Relaxed crystal structures

ZnBeGe2N4 (I-4), relaxed in B3LYP:
{"group": "I-4", "cell": {"a": 4.388, "c": 8.716}, "sites": [["Zn", "2a", 0, 0, 0], ["Be", "2c", 0, 0.5, 0.25], ["Ge", "2b", 0, 0, 0.5], ["Ge", "2d", 0, 0.5, 0.75], ["N", "8g", 0.2282, 0.2415, 0.3657]]}

Zn8Be8Ge15RuN32 (P-4), relaxed in B3LYP:
{"group": "P-4", "cell": {"a": 8.779, "c": 8.757}, "sites": [["Ru", "1b", 0, 0, 0.5], ["Zn", "1a", 0, 0, 0], ["Zn", "1c", 0.5, 0.5, 0], ["Zn", "2g", 0, 0.5, 0.0013], ["Zn", "4h", 0.2496, 0.2496, 0.4998], ["Ge", "1d", 0.5, 0.5, 0.5], ["Ge", "2g", 0, 0.5, 0.5001], ["Ge", "4h", 0.251, 0.2508, 0.0002], ["Be", "4h", -0.0002, 0.2514, 0.2477], ["Be", "4h", 0.5004, 0.2503, 0.2499], ["Ge", "4h", 0.0003, 0.2521, 0.7528], ["Ge", "4h", 0.5, 0.2503, 0.7495], ["N", "4h", 0.1169, 0.125, 0.3588], ["N", "4h", 0.6143, 0.1207, 0.3656], ["N", "4h", 0.1142, 0.6207, 0.3657], ["N", "4h", 0.614, 0.6208, 0.366], ["N", "4h", 0.3645, 0.3711, 0.8653], ["N", "4h", 0.8635, 0.3728, 0.8671], ["N", "4h", 0.3649, 0.87, 0.8661], ["N", "4h", 0.8634, 0.8698, 0.8671]]}

Zn8Be8Ge15WN32 (P-4), relaxed in B3LYP:
{"group": "P-4", "cell": {"a": 8.778, "c": 8.797}, "sites": [["W", "1b", 0, 0, 0.5], ["Zn", "1a", 0, 0, 0], ["Zn", "1c", 0.5, 0.5, 0], ["Zn", "2g", 0, 0.5, 0.0019], ["Zn", "4h", 0.2492, 0.2493, 0.499], ["Ge", "1d", 0.5, 0.5, 0.5], ["Ge", "2g", 0, 0.5, 0.5003], ["Ge", "4h", 0.2517, 0.2515, 0.0004], ["Be", "4h", 0.0013, 0.2521, 0.2454], ["Be", "4h", 0.5006, 0.2506, 0.2497], ["Ge", "4h", 0, 0.2535, 0.7553], ["Ge", "4h", 0.4996, 0.2504, 0.7493], ["N", "4h", 0.1172, 0.1245, 0.3538], ["N", "4h", 0.6146, 0.1205, 0.3655], ["N", "4h", 0.1139, 0.621, 0.366], ["N", "4h", 0.6142, 0.6207, 0.3663], ["N", "4h", 0.3647, 0.3714, 0.865], ["N", "4h", 0.8629, 0.3743, 0.8679], ["N", "4h", 0.3659, 0.8694, 0.8665], ["N", "4h", 0.863, 0.8691, 0.8684]]}

Zn8Be8Ge16PN31 (P1), relaxed in B3LYP:
{"group": "P1", "cell": {"a": 8.846, "b": 8.838, "c": 8.777, "alpha": 90.16, "beta": 90.03, "gamma": 90.11}, "sites": [["P", "1a", 0.1154, 0.1391, 0.3677], ["Zn", "1a", 0.0012, -0.0002, 0.002], ["Zn", "1a", 0.5031, -0.0018, -0.0039], ["Zn", "1a", -0.0017, 0.5019, -0.0024], ["Zn", "1a", 0.4997, 0.5002, -0.001], ["Zn", "1a", 0.2675, 0.2655, 0.5201], ["Zn", "1a", 0.7509, 0.2499, 0.4999], ["Zn", "1a", 0.25, 0.7503, 0.5006], ["Zn", "1a", 0.748, 0.748, 0.5021], ["Ge", "1a", 0.989, 0.988, 0.515], ["Ge", "1a", 0.502, -0.0008, 0.5007], ["Ge", "1a", -0.0007, 0.5004, 0.5], ["Ge", "1a", 0.5022, 0.5026, 0.5001], ["Ge", "1a", 0.2514, 0.2497, -0.0012], ["Ge", "1a", 0.7464, 0.2512, -0.0019], ["Ge", "1a", 0.2515, 0.7455, -0.0023], ["Ge", "1a", 0.7498, 0.7501, 0.0001], ["Be", "1a", 0.9806, 0.2707, 0.2315], ["Be", "1a", 0.5016, 0.2507, 0.2487], ["Be", "1a", -0.0001, 0.748, 0.25], ["Be", "1a", 0.5033, 0.7483, 0.2515], ["Be", "1a", 0.2499, -0.002, 0.7525], ["Be", "1a", 0.748, 0.0012, 0.7533], ["Be", "1a", 0.2484, 0.5006, 0.7518], ["Be", "1a", 0.7496, 0.4997, 0.7496], ["Ge", "1a", -0.0017, 0.2495, 0.752], ["Ge", "1a", 0.5027, 0.2504, 0.7512], ["Ge", "1a", -0.0009, 0.7452, 0.7543], ["Ge", "1a", 0.5004, 0.7494, 0.75], ["Ge", "1a", 0.2653, 0.9877, 0.24], ["Ge", "1a", 0.7501, 0, 0.2502], ["Ge", "1a", 0.251, 0.5004, 0.2498], ["Ge", "1a", 0.7463, 0.5043, 0.2488], ["N", "1a", 0.6149, 0.1202, 0.3662], ["N", "1a", 0.1146, 0.6197, 0.3662], ["N", "1a", 0.614, 0.6227, 0.3657], ["N", "1a", 0.3899, 0.3835, 0.3655], ["N", "1a", 0.88, 0.3858, 0.3635], ["N", "1a", 0.3935, 0.873, 0.3657], ["N", "1a", 0.8815, 0.8749, 0.3668], ["N", "1a", 0.1177, 0.3898, 0.6397], ["N", "1a", 0.6212, 0.3864, 0.6337], ["N", "1a", 0.1183, 0.8788, 0.6408], ["N", "1a", 0.6208, 0.8852, 0.6358], ["N", "1a", 0.3844, 0.1125, 0.6385], ["N", "1a", 0.8724, 0.1122, 0.6425], ["N", "1a", 0.3802, 0.6145, 0.634], ["N", "1a", 0.8784, 0.6131, 0.6349], ["N", "1a", 0.3651, 0.3701, 0.8647], ["N", "1a", 0.8625, 0.3708, 0.8661], ["N", "1a", 0.3647, 0.8682, 0.8656], ["N", "1a", 0.865, 0.8688, 0.8681], ["N", "1a", 0.1355, 0.1293, 0.866], ["N", "1a", 0.6354, 0.1299, 0.8657], ["N", "1a", 0.1366, 0.6264, 0.8657], ["N", "1a", 0.6356, 0.6296, 0.8657], ["N", "1a", 0.377, 0.1353, 0.128], ["N", "1a", 0.8657, 0.1379, 0.1298], ["N", "1a", 0.3718, 0.6349, 0.1338], ["N", "1a", 0.8696, 0.636, 0.1333], ["N", "1a", 0.1302, 0.3697, 0.1278], ["N", "1a", 0.6286, 0.3659, 0.1335], ["N", "1a", 0.1325, 0.859, 0.13], ["N", "1a", 0.6304, 0.8644, 0.1335]]}

Zn8Be8Ge15OsN32 (P-4), relaxed in B3LYP:
{"group": "P-4", "cell": {"a": 8.777, "c": 8.779}, "sites": [["Os", "1b", 0, 0, 0.5], ["Zn", "1a", 0, 0, 0], ["Zn", "1c", 0.5, 0.5, 0], ["Zn", "2g", 0, 0.5, 0.0017], ["Zn", "4h", 0.2492, 0.2491, 0.499], ["Ge", "1d", 0.5, 0.5, 0.5], ["Ge", "2g", 0, 0.5, 0.5002], ["Ge", "4h", 0.2515, 0.2512, 0.0006], ["Be", "4h", 0, 0.2518, 0.2465], ["Be", "4h", 0.5005, 0.2505, 0.2499], ["Ge", "4h", 0.0006, 0.2528, 0.7542], ["Ge", "4h", 0.4997, 0.2504, 0.7493], ["N", "4h", 0.1164, 0.1245, 0.356], ["N", "4h", 0.6146, 0.1207, 0.3658], ["N", "4h", 0.1141, 0.621, 0.366], ["N", "4h", 0.614, 0.6207, 0.3661], ["N", "4h", 0.3646, 0.3713, 0.8653], ["N", "4h", 0.8632, 0.3736, 0.8673], ["N", "4h", 0.3653, 0.8697, 0.866], ["N", "4h", 0.8629, 0.8694, 0.8681]]}

Zn8Be8TiGe15N32 (P-4), relaxed in B3LYP:
{"group": "P-4", "cell": {"a": 8.772, "c": 8.753}, "sites": [["Ti", "1b", 0, 0, 0.5], ["Zn", "1a", 0, 0, 0], ["Zn", "1c", 0.5, 0.5, 0], ["Zn", "2g", 0, 0.5, 0.0008], ["Zn", "4h", 0.2492, 0.2493, 0.5003], ["Ge", "1d", 0.5, 0.5, 0.5], ["Ge", "2g", 0, 0.5, 0.5001], ["Ge", "4h", 0.2507, 0.2506, -0.0001], ["Be", "4h", 0.0008, 0.2509, 0.2479], ["Be", "4h", 0.5002, 0.2501, 0.2498], ["Ge", "4h", -0.0005, 0.2514, 0.7521], ["Ge", "4h", 0.5001, 0.2501, 0.7497], ["N", "4h", 0.1157, 0.1218, 0.3609], ["N", "4h", 0.6141, 0.1205, 0.3653], ["N", "4h", 0.1139, 0.6208, 0.3655], ["N", "4h", 0.6144, 0.6211, 0.3662], ["N", "4h", 0.3645, 0.371, 0.8652], ["N", "4h", 0.8636, 0.3723, 0.867], ["N", "4h", 0.3648, 0.8703, 0.8663], ["N", "4h", 0.8639, 0.8701, 0.8665]]}

PbZn8Be8Ge15N32 (P-4), relaxed in B3LYP:
{"group": "P-4", "cell": {"a": 8.826, "c": 8.757}, "sites": [["Pb", "1a", 0, 0, 0], ["Ge", "1c", 0.5, 0.5, 0], ["Ge", "2g", 0, 0.5, 0.0003], ["Ge", "4h", 0.251, 0.2511, 0.4992], ["Be", "1b", 0, 0, 0.5], ["Be", "1d", 0.5, 0.5, 0.5], ["Be", "2g", 0, 0.5, 0.4979], ["Be", "4h", 0.2536, 0.2555, -0.0039], ["Zn", "4h", 0.0007, 0.2534, 0.2547], ["Zn", "4h", 0.4997, 0.2504, 0.2504], ["Ge", "4h", 0.0018, 0.2563, 0.7453], ["Ge", "4h", 0.4998, 0.2507, 0.7498], ["N", "4h", 0.8471, 0.1375, 0.1303], ["N", "4h", 0.3645, 0.1199, 0.1161], ["N", "4h", 0.8639, 0.62, 0.1163], ["N", "4h", 0.3663, 0.6187, 0.1163], ["N", "4h", 0.1146, 0.3745, 0.6108], ["N", "4h", 0.6138, 0.3712, 0.6162], ["N", "4h", 0.1134, 0.869, 0.616], ["N", "4h", 0.6131, 0.869, 0.6145]]}
